Relaxed structures from a DFT study of these cases:
- (dimethylamino)trimethylsilane adsorbed on Si(100)-(2×1), with one OH and one H on each dimer, and every OH on the same side of the row
- the reaction O-H* + SiMe3(NMe2) → O-SiMe3* + HNMe2 (SiMe3(NMe2) = (dimethylamino)trimethylsilane) on Si(100)-(2×1), with one OH and one H on each dimer, and every OH on the same side of the row
- the reaction Si-H* + SiMe3(NMe2) → Si-SiMe3* + HNMe2 (SiMe3(NMe2) = (dimethylamino)trimethylsilane) on Si(100)-(2×1), with one OH and one H on each dimer, and every OH on the same side of the row

They can include metastable forms and reference structures, such as a clean host or a free molecule. Learned potentials proposed many of the starting structures, and made any amorphous part.

A slab (C5H39NO4Si57), relaxed in r2SCAN+rVV10 with the first 32 atoms held:
106
Lattice="10.8715 0 0 0 10.8715 0 0 0 32.5" pbc="T T F"
H 0.806 0.806 6.006
H 6.239 0.804 6
H 1.912 1.912 6.006
H 7.35 1.914 6
H 3.524 3.524 6.006
H 8.957 3.522 6
H 4.63 4.63 6.006
H 10.068 4.632 6
H 0.804 6.239 6
H 6.242 6.242 6.006
H 7.348 7.348 6.006
H 1.914 7.35 6
H 3.522 8.957 6
H 8.959 8.959 6.006
H 4.632 10.068 6
H 10.066 10.066 6.006
Si 0 0 6.928
Si 5.436 0 6.928
Si 2.718 2.718 6.928
Si 8.154 2.718 6.928
Si 0 5.436 6.928
Si 5.436 5.436 6.928
Si 2.718 8.154 6.928
Si 8.154 8.154 6.928
Si 4.077 1.359 8.287
Si 9.513 1.359 8.287
Si 1.359 4.077 8.287
Si 6.795 4.077 8.287
Si 4.077 6.795 8.287
Si 9.513 6.795 8.287
Si 1.359 9.513 8.287
Si 6.795 9.513 8.287
Si 8.133 0.025 9.644
Si 5.464 2.707 9.643
Si 10.846 2.739 9.643
Si 8.163 5.411 9.644
Si 2.697 5.461 9.645
Si 0.031 8.139 9.643
Si 5.411 8.174 9.645
Si 2.736 10.838 9.641
Si 1.348 1.341 10.913
Si 4.092 4.095 10.925
Si 6.775 6.781 10.931
Si 9.527 9.525 10.92
Si 6.801 1.37 11.077
Si 9.501 4.073 11.075
Si 1.369 6.806 11.081
Si 4.068 9.501 11.083
Si 2.752 2.68 12.186
Si 8.188 8.122 12.199
Si 10.866 0.009 12.276
Si 5.412 5.455 12.301
Si 5.436 0.001 12.448
Si 0.001 5.434 12.445
Si 8.154 2.72 12.499
Si 2.728 8.144 12.514
Si 1.446 3.976 13.605
Si 6.882 9.423 13.626
Si 4.016 1.417 13.714
Si 9.453 6.848 13.719
Si 1.294 9.584 13.744
Si 9.576 1.305 13.79
Si 6.721 4.148 13.75
Si 4.122 6.728 13.847
Si 2.219 0.516 14.938
Si 0.54 2.263 14.938
Si 4.919 3.212 14.941
Si 7.656 5.947 14.946
Si 5.985 7.702 14.95
Si 10.362 8.65 14.931
Si 8.62 10.326 14.917
Si 3.138 4.859 14.967
H 2.603 0.17 16.341
H 5.273 2.818 16.342
H 10.682 8.288 16.347
O 2.405 4.995 16.435
H 8.037 5.601 16.351
O 7.976 10.569 16.448
O 0.217 2.833 16.465
O 5.713 8.311 16.481
H 0.809 3.567 16.697
H 6.302 9.045 16.703
H 2.283 7.762 16.96
H 8.538 0.153 17.082
H 2.912 5.239 17.293
H 3.631 8.583 17.744
H 5.392 4.989 17.928
C 2.627 8.188 17.906
H 5.113 6.732 18.043
H 1.968 9.028 18.142
H 0.458 5.783 18.546
C 4.956 5.78 18.55
N 3.527 5.526 18.745
H 3.796 3.447 18.85
Si 2.544 6.912 19.255
C 3.315 4.247 19.422
C 0.793 6.299 19.45
H 2.251 4.021 19.486
H 5.504 5.791 19.502
H 0.126 7.151 19.603
H 0.664 5.626 20.3
H 3.74 4.237 20.436
H 4.213 7.968 20.762
C 3.19 7.599 20.869
H 2.575 8.436 21.208
H 3.186 6.847 21.661

A slab (C5H39NO4Si57), relaxed in r2SCAN+rVV10 with the first 32 atoms held:
106
Lattice="10.8715 0 0 0 10.8715 0 0 0 32.5" pbc="T T F"
H 0.806 0.806 6.006
H 6.239 0.804 6
H 1.912 1.912 6.006
H 7.35 1.914 6
H 3.524 3.524 6.006
H 8.957 3.522 6
H 4.63 4.63 6.006
H 10.068 4.632 6
H 0.804 6.239 6
H 6.242 6.242 6.006
H 7.348 7.348 6.006
H 1.914 7.35 6
H 3.522 8.957 6
H 8.959 8.959 6.006
H 4.632 10.068 6
H 10.066 10.066 6.006
Si 0 0 6.928
Si 5.436 0 6.928
Si 2.718 2.718 6.928
Si 8.154 2.718 6.928
Si 0 5.436 6.928
Si 5.436 5.436 6.928
Si 2.718 8.154 6.928
Si 8.154 8.154 6.928
Si 4.077 1.359 8.287
Si 9.513 1.359 8.287
Si 1.359 4.077 8.287
Si 6.795 4.077 8.287
Si 4.077 6.795 8.287
Si 9.513 6.795 8.287
Si 1.359 9.513 8.287
Si 6.795 9.513 8.287
Si 8.133 0.025 9.645
Si 5.464 2.706 9.643
Si 10.846 2.739 9.644
Si 8.163 5.411 9.645
Si 2.697 5.462 9.645
Si 0.031 8.139 9.643
Si 5.411 8.174 9.646
Si 2.736 10.838 9.641
Si 1.348 1.341 10.913
Si 4.092 4.095 10.924
Si 6.774 6.782 10.932
Si 9.527 9.525 10.921
Si 6.801 1.37 11.078
Si 9.501 4.073 11.075
Si 1.369 6.806 11.082
Si 4.068 9.502 11.084
Si 2.753 2.679 12.185
Si 8.187 8.122 12.202
Si 10.866 0.009 12.278
Si 5.412 5.454 12.301
Si 0.001 5.435 12.445
Si 5.437 0.001 12.45
Si 8.153 2.72 12.499
Si 2.728 8.145 12.514
Si 1.447 3.976 13.601
Si 6.881 9.423 13.631
Si 4.017 1.419 13.715
Si 9.454 6.849 13.72
Si 1.295 9.585 13.748
Si 9.576 1.306 13.79
Si 6.72 4.149 13.751
Si 4.121 6.729 13.846
Si 2.22 0.519 14.939
Si 0.541 2.264 14.937
Si 4.918 3.215 14.944
Si 7.657 5.947 14.947
Si 10.361 8.651 14.934
Si 8.62 10.329 14.92
Si 3.135 4.861 14.965
Si 5.984 7.699 14.953
H 2.606 0.18 16.343
H 5.273 2.823 16.345
H 10.684 8.285 16.348
O 2.386 5 16.425
H 8.038 5.597 16.351
O 7.975 10.582 16.449
O 0.218 2.837 16.464
O 5.703 8.295 16.486
H 0.81 3.572 16.693
H 6.29 9.028 16.719
H 2.347 7.883 16.876
H 8.517 0.213 17.064
H 2.858 5.278 17.292
H 3.63 8.66 17.798
C 2.607 8.286 17.859
H 1.949 9.138 18.045
H 5.297 5.033 18.117
H 5.016 6.777 18.125
H 0.367 5.848 18.27
C 4.821 5.853 18.667
N 3.38 5.607 18.769
H 3.61 3.527 18.941
C 0.592 6.41 19.18
Si 2.361 7.001 19.178
H 10.793 7.274 19.198
H 2.045 4.14 19.48
C 3.114 4.349 19.467
H 5.299 5.911 19.655
H 0.347 5.788 20.042
H 3.484 4.361 20.501
C 2.834 7.672 20.859
H 3.866 8.03 20.87
H 2.194 8.514 21.134
H 2.734 6.915 21.64

A slab (C5H39NO4Si57), relaxed in r2SCAN+rVV10 with the first 32 atoms held:
106
Lattice="10.8715 0 0 0 10.8715 0 0 0 32.5" pbc="T T F"
H 0.806 0.806 6.006
H 6.239 0.804 6
H 1.912 1.912 6.006
H 7.35 1.914 6
H 3.524 3.524 6.006
H 8.957 3.522 6
H 4.63 4.63 6.006
H 10.068 4.632 6
H 0.804 6.239 6
H 6.242 6.242 6.006
H 7.348 7.348 6.006
H 1.914 7.35 6
H 3.522 8.957 6
H 8.959 8.959 6.006
H 4.632 10.068 6
H 10.066 10.066 6.006
Si 0 0 6.928
Si 5.436 0 6.928
Si 2.718 2.718 6.928
Si 8.154 2.718 6.928
Si 0 5.436 6.928
Si 5.436 5.436 6.928
Si 2.718 8.154 6.928
Si 8.154 8.154 6.928
Si 4.077 1.359 8.287
Si 9.513 1.359 8.287
Si 1.359 4.077 8.287
Si 6.795 4.077 8.287
Si 4.077 6.795 8.287
Si 9.513 6.795 8.287
Si 1.359 9.513 8.287
Si 6.795 9.513 8.287
Si 8.131 0.021 9.644
Si 5.454 2.692 9.645
Si 10.85 2.742 9.642
Si 8.179 5.417 9.643
Si 2.694 5.458 9.643
Si 0.018 8.13 9.645
Si 5.414 8.178 9.642
Si 2.743 10.854 9.644
Si 1.364 1.368 10.921
Si 4.067 4.071 10.921
Si 6.799 6.802 10.919
Si 9.505 9.507 10.927
Si 6.791 1.352 11.081
Si 9.517 4.079 11.078
Si 1.357 6.792 11.08
Si 4.084 9.519 11.08
Si 5.453 5.416 12.216
Si 0.022 10.855 12.221
Si 2.716 2.719 12.264
Si 8.147 8.153 12.263
Si 8.16 2.71 12.462
Si 0.007 5.429 12.487
Si 2.724 8.155 12.464
Si 5.442 10.865 12.496
Si 9.596 1.272 13.684
Si 4.009 1.426 13.739
Si 6.73 4.131 13.71
Si 4.157 6.71 13.678
Si 9.449 6.86 13.728
Si 1.302 9.579 13.721
Si 1.426 4.009 13.768
Si 6.86 9.438 13.775
Si 2.214 0.501 14.948
Si 4.94 3.224 14.94
Si 3.243 4.952 14.949
Si 7.654 5.919 14.923
Si 10.383 8.654 14.928
Si 0.476 2.194 14.956
Si 5.919 7.606 14.95
Si 8.68 10.379 14.952
H 2.584 0.126 16.347
H 5.32 2.87 16.342
H 7.995 5.521 16.321
H 10.763 8.267 16.32
O 10.763 2.509 16.485
O 2.83 5.443 16.485
O 5.325 7.875 16.489
O 8.249 10.85 16.49
H 3.359 6.179 16.815
H 8.796 0.68 16.861
H 0.199 3.308 16.927
H 10.611 5.782 16.92
H 5.955 8.222 17.13
H 8.389 8.073 17.456
H 2.167 8.458 17.573
H 0.38 10.222 17.693
C 10.558 5.568 17.991
H 9.8 4.795 18.154
H 0.656 5.171 18.303
C 8.39 7.7 18.484
C 1.784 8.105 18.544
H 7.682 6.87 18.554
H 2 7.039 18.621
C 0.044 9.761 18.636
N 0.364 8.353 18.664
H 9.84 9.919 18.712
Si 10.095 7.095 18.979
H 8.033 8.502 19.135
H 2.354 8.624 19.328
H 0.533 10.307 19.454
C 10.051 6.599 20.785
H 9.335 5.792 20.965
H 0.16 6.25 21.119
H 9.769 7.443 21.42

A slab (C5H39NO4Si57), relaxed in r2SCAN+rVV10 with the first 32 atoms held:
106
Lattice="10.8715 0 0 0 10.8715 0 0 0 32.5" pbc="T T F"
H 0.806 0.806 6.006
H 6.239 0.804 6
H 1.912 1.912 6.006
H 7.35 1.914 6
H 3.524 3.524 6.006
H 8.957 3.522 6
H 4.63 4.63 6.006
H 10.068 4.632 6
H 0.804 6.239 6
H 6.242 6.242 6.006
H 7.348 7.348 6.006
H 1.914 7.35 6
H 3.522 8.957 6
H 8.959 8.959 6.006
H 4.632 10.068 6
H 10.066 10.066 6.006
Si 0 0 6.928
Si 5.436 0 6.928
Si 2.718 2.718 6.928
Si 8.154 2.718 6.928
Si 0 5.436 6.928
Si 5.436 5.436 6.928
Si 2.718 8.154 6.928
Si 8.154 8.154 6.928
Si 4.077 1.359 8.287
Si 9.513 1.359 8.287
Si 1.359 4.077 8.287
Si 6.795 4.077 8.287
Si 4.077 6.795 8.287
Si 9.513 6.795 8.287
Si 1.359 9.513 8.287
Si 6.795 9.513 8.287
Si 8.133 0.024 9.644
Si 5.463 2.703 9.643
Si 10.847 2.74 9.643
Si 8.167 5.412 9.644
Si 2.697 5.46 9.644
Si 0.027 8.138 9.644
Si 5.412 8.175 9.645
Si 2.737 10.842 9.641
Si 1.35 1.347 10.914
Si 4.088 4.088 10.921
Si 6.781 6.786 10.928
Si 9.521 9.522 10.923
Si 6.801 1.367 11.079
Si 9.504 4.074 11.077
Si 1.366 6.803 11.08
Si 4.072 9.505 11.081
Si 2.745 2.686 12.199
Si 8.18 8.128 12.216
Si 10.868 0.007 12.268
Si 5.421 5.446 12.28
Si 8.157 2.718 12.495
Si 0.002 5.434 12.454
Si 2.727 8.146 12.501
Si 5.439 10.87 12.458
Si 1.447 3.984 13.633
Si 4.016 1.419 13.717
Si 6.723 4.148 13.741
Si 9.454 6.852 13.726
Si 6.878 9.426 13.66
Si 1.294 9.583 13.736
Si 9.581 1.3 13.778
Si 4.128 6.721 13.805
Si 2.22 0.509 14.939
Si 0.537 2.253 14.941
Si 4.923 3.216 14.936
Si 7.654 5.945 14.944
Si 5.961 7.683 14.948
Si 10.37 8.652 14.938
Si 8.63 10.336 14.931
Si 3.155 4.884 14.969
H 2.597 0.15 16.341
H 5.3 2.807 16.325
H 8.03 5.588 16.347
H 10.719 8.289 16.347
O 2.473 5.107 16.449
O 0.178 2.791 16.477
O 5.591 8.213 16.487
O 8.014 10.627 16.461
H 0.724 3.546 16.736
H 6.149 8.94 16.789
H 8.554 0.302 17.039
H 3.047 5.275 17.275
H 5.585 5.979 17.735
H 2.919 2.64 17.813
H 5.446 4.286 18.235
H 3.887 7.541 18.242
C 5.23 5.314 18.526
H 0.808 4.998 18.689
N 3.789 5.498 18.719
H 4.278 2.298 18.885
C 3.235 2.619 18.858
C 3.486 6.899 19.03
H 2.407 7.047 19.077
H 2.644 1.85 19.362
H 5.802 5.548 19.435
Si 2.961 4.268 19.683
C 1.147 4.708 19.686
H 0.553 3.847 20.001
H 3.927 7.216 19.985
H 0.921 5.53 20.369
H 4.689 3.974 21.449
C 3.629 4.237 21.429
H 3.515 5.206 21.921
H 3.098 3.499 22.035

A slab (C5H39NO4Si57), relaxed in r2SCAN+rVV10 with the first 32 atoms held:
106
Lattice="10.8715 0 0 0 10.8715 0 0 0 32.5" pbc="T T F"
H 0.806 0.806 6.006
H 6.239 0.804 6
H 1.912 1.912 6.006
H 7.35 1.914 6
H 3.524 3.524 6.006
H 8.957 3.522 6
H 4.63 4.63 6.006
H 10.068 4.632 6
H 0.804 6.239 6
H 6.242 6.242 6.006
H 7.348 7.348 6.006
H 1.914 7.35 6
H 3.522 8.957 6
H 8.959 8.959 6.006
H 4.632 10.068 6
H 10.066 10.066 6.006
Si 0 0 6.928
Si 5.436 0 6.928
Si 2.718 2.718 6.928
Si 8.154 2.718 6.928
Si 0 5.436 6.928
Si 5.436 5.436 6.928
Si 2.718 8.154 6.928
Si 8.154 8.154 6.928
Si 4.077 1.359 8.287
Si 9.513 1.359 8.287
Si 1.359 4.077 8.287
Si 6.795 4.077 8.287
Si 4.077 6.795 8.287
Si 9.513 6.795 8.287
Si 1.359 9.513 8.287
Si 6.795 9.513 8.287
Si 8.131 0.024 9.643
Si 5.462 2.698 9.643
Si 10.849 2.738 9.644
Si 8.173 5.411 9.645
Si 2.697 5.461 9.642
Si 0.023 8.137 9.643
Si 5.412 8.176 9.644
Si 2.736 10.848 9.646
Si 1.35 1.353 10.926
Si 4.083 4.083 10.917
Si 6.788 6.79 10.923
Si 9.514 9.519 10.923
Si 6.797 1.36 11.08
Si 9.508 4.07 11.079
Si 1.365 6.803 11.076
Si 4.077 9.512 11.081
Si 2.74 2.702 12.219
Si 8.167 8.137 12.227
Si 10.865 -0.001 12.264
Si 5.437 5.431 12.258
Si 8.157 2.707 12.49
Si 0.007 5.435 12.454
Si 2.725 8.153 12.488
Si 5.441 10.869 12.473
Si 4.013 1.425 13.723
Si 1.439 3.998 13.672
Si 6.728 4.137 13.736
Si 9.455 6.851 13.712
Si 6.871 9.425 13.7
Si 1.296 9.584 13.735
Si 9.571 1.281 13.77
Si 4.146 6.723 13.754
Si 2.211 0.522 14.933
Si 0.506 2.249 14.937
Si 4.929 3.217 14.945
Si 3.196 4.911 14.94
Si 7.67 5.928 14.933
Si 5.963 7.642 14.948
Si 10.379 8.637 14.932
Si 8.641 10.322 14.962
H 2.563 0.171 16.34
H 8.044 5.574 16.337
H 10.734 8.243 16.33
H 5.282 2.846 16.351
O 0.055 2.751 16.457
O 2.597 5.242 16.464
O 5.522 8.056 16.498
O 8.063 10.595 16.503
H 0.623 3.427 16.845
H 6.063 8.739 16.909
H 3.154 5.781 17.035
H 8.722 0.01 17.148
H 2.837 8.68 17.064
H 0.147 0.063 17.284
H 4.577 10.518 17.395
H 2.498 2.297 17.985
C 2.588 8.81 18.129
H 1.535 8.561 18.259
C 0.016 0.011 18.368
C 4.253 10.523 18.447
H 10.459 9.911 18.625
N 2.86 10.159 18.57
H 10.181 0.793 18.665
H 3.184 8.076 18.692
H 4.434 0.651 18.841
C 2.19 2.097 19.014
H 4.899 9.822 18.996
Si 1.651 0.32 19.244
H 1.36 2.766 19.256
H 3.02 2.364 19.671
C 1.369 0.011 21.07
H 1.069 9.847 21.254
H 0.584 0.658 21.471
H 2.279 0.196 21.646

A slab (C5H39NO4Si57), relaxed in r2SCAN+rVV10 with the first 32 atoms held:
106
Lattice="10.8715 0 0 0 10.8715 0 0 0 32.5" pbc="T T F"
H 0.806 0.806 6.006
H 6.239 0.804 6
H 1.912 1.912 6.006
H 7.35 1.914 6
H 3.524 3.524 6.006
H 8.957 3.522 6
H 4.63 4.63 6.006
H 10.068 4.632 6
H 0.804 6.239 6
H 6.242 6.242 6.006
H 7.348 7.348 6.006
H 1.914 7.35 6
H 3.522 8.957 6
H 8.959 8.959 6.006
H 4.632 10.068 6
H 10.066 10.066 6.006
Si 0 0 6.928
Si 5.436 0 6.928
Si 2.718 2.718 6.928
Si 8.154 2.718 6.928
Si 0 5.436 6.928
Si 5.436 5.436 6.928
Si 2.718 8.154 6.928
Si 8.154 8.154 6.928
Si 4.077 1.359 8.287
Si 9.513 1.359 8.287
Si 1.359 4.077 8.287
Si 6.795 4.077 8.287
Si 4.077 6.795 8.287
Si 9.513 6.795 8.287
Si 1.359 9.513 8.287
Si 6.795 9.513 8.287
Si 8.133 0.025 9.645
Si 5.464 2.704 9.643
Si 10.847 2.74 9.643
Si 8.165 5.412 9.645
Si 2.698 5.46 9.645
Si 0.029 8.138 9.644
Si 5.411 8.175 9.646
Si 2.736 10.84 9.641
Si 1.35 1.344 10.913
Si 4.09 4.09 10.924
Si 6.776 6.783 10.931
Si 9.523 9.523 10.922
Si 6.801 1.368 11.079
Si 9.503 4.075 11.076
Si 1.368 6.804 11.081
Si 4.07 9.505 11.082
Si 2.751 2.679 12.194
Si 8.183 8.124 12.208
Si 10.866 0.011 12.271
Si 5.415 5.448 12.293
Si 0.004 5.433 12.45
Si 5.436 0.001 12.455
Si 8.155 2.721 12.495
Si 2.727 8.145 12.507
Si 1.453 3.98 13.618
Si 6.877 9.424 13.643
Si 4.019 1.42 13.723
Si 6.72 4.146 13.748
Si 9.454 6.847 13.722
Si 1.294 9.587 13.738
Si 9.579 1.308 13.782
Si 4.123 6.725 13.829
Si 2.219 0.513 14.941
Si 0.54 2.262 14.94
Si 4.921 3.219 14.95
Si 7.658 5.942 14.946
Si 5.977 7.687 14.948
Si 10.357 8.66 14.922
Si 8.618 10.34 14.919
Si 3.147 4.875 14.976
H 2.593 0.154 16.345
H 5.285 2.826 16.347
H 10.685 8.309 16.337
O 2.431 5.028 16.444
H 8.032 5.592 16.351
O 0.196 2.82 16.469
O 5.649 8.24 16.488
O 7.989 10.608 16.45
H 0.785 3.546 16.727
H 6.215 8.973 16.764
H 8.507 0.298 17.034
H 2.677 5.675 17.207
H 3.361 8.224 17.326
H 0.043 5.786 17.481
H 1.622 8.085 17.635
C 2.611 7.968 18.078
H 4.887 6.688 18.267
C 10.783 6.08 18.525
N 2.804 6.581 18.519
H 10.406 7.104 18.536
H 2.204 3.606 18.844
H 2.71 8.683 18.907
H 10.005 5.441 18.952
C 4.165 6.377 19.025
H 4.327 5.322 19.249
Si 1.493 5.893 19.495
C 1.903 4.095 19.773
H 4.361 6.962 19.934
H 1.025 3.567 20.154
H 2.705 3.961 20.502
H 1.129 7.848 20.99
C 1.353 6.788 21.131
H 0.548 6.362 21.735
H 2.273 6.713 21.715

A slab (H24O4Si56), relaxed in r2SCAN+rVV10 with the first 32 atoms held:
84
Lattice="10.8715 0 0 0 10.8715 0 0 0 32.5" pbc="T T F"
H 0.806 0.806 6.006
H 6.239 0.804 6
H 1.912 1.912 6.006
H 7.35 1.914 6
H 3.524 3.524 6.006
H 8.957 3.522 6
H 4.63 4.63 6.006
H 10.068 4.632 6
H 0.804 6.239 6
H 6.242 6.242 6.006
H 7.348 7.348 6.006
H 1.914 7.35 6
H 3.522 8.957 6
H 8.959 8.959 6.006
H 4.632 10.068 6
H 10.066 10.066 6.006
Si 0 0 6.928
Si 5.436 0 6.928
Si 2.718 2.718 6.928
Si 8.154 2.718 6.928
Si 0 5.436 6.928
Si 5.436 5.436 6.928
Si 2.718 8.154 6.928
Si 8.154 8.154 6.928
Si 4.077 1.359 8.287
Si 9.513 1.359 8.287
Si 1.359 4.077 8.287
Si 6.795 4.077 8.287
Si 4.077 6.795 8.287
Si 9.513 6.795 8.287
Si 1.359 9.513 8.287
Si 6.795 9.513 8.287
Si 8.131 0.023 9.644
Si 5.458 2.698 9.643
Si 10.849 2.74 9.644
Si 8.174 5.413 9.643
Si 2.696 5.459 9.644
Si 0.023 8.133 9.644
Si 5.413 8.176 9.643
Si 2.739 10.849 9.644
Si 1.355 1.356 10.922
Si 4.077 4.079 10.922
Si 6.791 6.792 10.922
Si 9.513 9.514 10.923
Si 6.796 1.362 11.08
Si 9.512 4.077 11.079
Si 1.361 6.798 11.08
Si 4.076 9.512 11.079
Si 2.73 2.703 12.235
Si 5.442 5.427 12.248
Si 8.165 8.139 12.235
Si 0.006 10.863 12.248
Si 8.159 2.715 12.481
Si 0.004 5.434 12.473
Si 2.723 8.151 12.481
Si 5.44 10.869 12.473
Si 9.582 1.281 13.734
Si 4.014 1.422 13.728
Si 1.432 3.995 13.706
Si 6.733 4.144 13.733
Si 4.146 6.717 13.734
Si 9.45 6.858 13.728
Si 6.867 9.431 13.706
Si 1.297 9.58 13.734
Si 2.218 0.506 14.943
Si 0.501 2.216 14.946
Si 4.937 3.217 14.938
Si 3.209 4.915 14.941
Si 7.654 5.942 14.943
Si 5.937 7.652 14.947
Si 10.373 8.653 14.938
Si 8.644 10.351 14.942
H 2.584 0.147 16.347
H 5.296 2.85 16.342
H 8.019 5.582 16.347
H 10.732 8.286 16.342
O 10.87 2.632 16.478
O 2.655 5.265 16.475
O 5.434 8.067 16.479
O 8.09 10.703 16.475
H 0.535 3.296 16.925
H 5.967 8.733 16.925
H 8.649 0.409 17.004
H 3.218 5.835 17.007

A slab (C3H32O4Si57), relaxed in r2SCAN+rVV10 with the first 32 atoms held:
96
Lattice="10.8715 0 0 0 10.8715 0 0 0 32.5" pbc="T T F"
H 0.806 0.806 6.005
H 6.239 0.804 6
H 1.912 1.912 6.005
H 7.35 1.914 6
H 3.524 3.524 6.005
H 8.957 3.522 6
H 4.63 4.63 6.005
H 10.068 4.632 6
H 0.804 6.239 6
H 6.242 6.242 6.005
H 7.348 7.348 6.005
H 1.914 7.35 6
H 3.522 8.957 6
H 8.959 8.959 6.005
H 4.632 10.068 6
H 10.066 10.066 6.005
Si 0 0 6.928
Si 5.436 0 6.928
Si 2.718 2.718 6.928
Si 8.154 2.718 6.928
Si 0 5.436 6.928
Si 5.436 5.436 6.928
Si 2.718 8.154 6.928
Si 8.154 8.154 6.928
Si 4.077 1.359 8.287
Si 9.513 1.359 8.287
Si 1.359 4.077 8.287
Si 6.795 4.077 8.287
Si 4.077 6.795 8.287
Si 9.513 6.795 8.287
Si 1.359 9.513 8.287
Si 6.795 9.513 8.287
Si 8.13 0.022 9.643
Si 5.452 2.694 9.644
Si 10.851 2.742 9.645
Si 8.182 5.415 9.642
Si 2.694 5.457 9.644
Si 0.019 8.127 9.642
Si 5.414 8.178 9.643
Si 2.741 10.857 9.644
Si 1.363 1.369 10.929
Si 4.064 4.068 10.925
Si 6.803 6.799 10.916
Si 9.506 9.505 10.919
Si 6.791 1.358 11.077
Si 9.52 4.081 11.082
Si 1.353 6.788 11.08
Si 4.08 9.52 11.076
Si 5.459 5.412 12.212
Si 0.016 10.849 12.221
Si 2.709 2.724 12.277
Si 8.155 8.149 12.257
Si 5.438 0.001 12.486
Si 8.159 2.714 12.464
Si 0.009 5.427 12.499
Si 2.718 8.154 12.458
Si 9.593 1.272 13.679
Si 4.011 1.427 13.742
Si 6.733 4.136 13.719
Si 4.159 6.711 13.658
Si 9.449 6.862 13.739
Si 6.862 9.445 13.748
Si 1.296 9.572 13.722
Si 1.422 4.009 13.795
Si 2.217 0.49 14.942
Si 4.94 3.226 14.944
Si 3.253 4.966 14.948
Si 7.642 5.938 14.929
Si 5.911 7.628 14.923
Si 10.373 8.66 14.943
Si 8.666 10.381 14.944
Si 0.472 2.174 14.968
H 2.578 0.096 16.338
H 5.319 2.872 16.346
H 7.971 5.573 16.341
H 10.745 8.301 16.346
O 10.765 2.441 16.48
O 2.875 5.489 16.482
O 5.308 7.936 16.451
O 8.199 10.823 16.48
H 3.439 6.197 16.812
H 8.758 0.614 16.901
H 5.847 8.493 17.02
H 0.499 5.374 17.272
H 2.681 3.138 17.698
H 9.704 5.061 17.791
Si 0.228 3.032 17.995
C 10.754 4.856 18.011
H 2.204 1.594 18.425
C 2.004 2.668 18.415
H 8.896 2.295 18.854
H 0.112 5.289 18.988
H 10.124 1.043 19.113
C 9.939 2.121 19.134
H 2.257 3.066 19.402
H 10.055 2.45 20.169

A slab (C3H32O4Si57), relaxed in r2SCAN+rVV10 with the first 32 atoms held:
96
Lattice="10.8715 0 0 0 10.8715 0 0 0 32.5" pbc="T T F"
H 0.806 0.806 6.005
H 6.239 0.804 6
H 1.912 1.912 6.005
H 7.35 1.914 6
H 3.524 3.524 6.005
H 8.957 3.522 6
H 4.63 4.63 6.005
H 10.068 4.632 6
H 0.804 6.239 6
H 6.242 6.242 6.005
H 7.348 7.348 6.005
H 1.914 7.35 6
H 3.522 8.957 6
H 8.959 8.959 6.005
H 4.632 10.068 6
H 10.066 10.066 6.005
Si 0 0 6.928
Si 5.436 0 6.928
Si 2.718 2.718 6.928
Si 8.154 2.718 6.928
Si 0 5.436 6.928
Si 5.436 5.436 6.928
Si 2.718 8.154 6.928
Si 8.154 8.154 6.928
Si 4.077 1.359 8.287
Si 9.513 1.359 8.287
Si 1.359 4.077 8.287
Si 6.795 4.077 8.287
Si 4.077 6.795 8.287
Si 9.513 6.795 8.287
Si 1.359 9.513 8.287
Si 6.795 9.513 8.287
Si 8.13 0.022 9.644
Si 5.452 2.694 9.644
Si 10.85 2.742 9.645
Si 8.182 5.415 9.642
Si 2.694 5.457 9.644
Si 0.019 8.128 9.643
Si 5.414 8.178 9.643
Si 2.74 10.857 9.645
Si 1.363 1.368 10.929
Si 4.064 4.068 10.924
Si 6.803 6.799 10.916
Si 9.506 9.506 10.919
Si 6.792 1.359 11.078
Si 9.519 4.082 11.083
Si 1.353 6.789 11.08
Si 4.08 9.52 11.076
Si 5.459 5.412 12.212
Si 0.015 10.85 12.222
Si 2.71 2.724 12.276
Si 8.155 8.149 12.256
Si 5.438 0.002 12.485
Si 8.16 2.714 12.466
Si 0.008 5.428 12.499
Si 2.718 8.154 12.457
Si 9.594 1.273 13.683
Si 4.011 1.428 13.742
Si 6.733 4.136 13.72
Si 4.159 6.712 13.658
Si 9.448 6.862 13.74
Si 6.862 9.445 13.747
Si 1.297 9.573 13.721
Si 1.423 4.009 13.792
Si 2.217 0.491 14.942
Si 4.94 3.226 14.944
Si 3.252 4.966 14.946
Si 7.641 5.939 14.931
Si 5.911 7.63 14.923
Si 10.374 8.66 14.943
Si 8.666 10.381 14.945
Si 0.474 2.177 14.969
H 2.582 0.093 16.335
H 5.318 2.87 16.346
H 7.973 5.574 16.341
H 10.746 8.3 16.346
O 5.304 7.942 16.449
O 10.769 2.451 16.48
O 2.869 5.489 16.48
O 8.192 10.817 16.48
H 3.422 6.208 16.807
H 8.742 0.614 16.903
H 5.835 8.511 17.013
H 0.495 5.37 17.345
H 2.672 3.17 17.748
H 9.691 5.041 17.821
Si 0.22 3.013 18.008
C 10.736 4.835 18.059
H 2.213 1.588 18.405
C 1.995 2.657 18.437
H 8.887 2.256 18.846
H 0.071 5.247 19.05
H 10.11 0.991 19.058
C 9.929 2.068 19.119
H 2.228 3.017 19.442
H 10.047 2.359 20.165
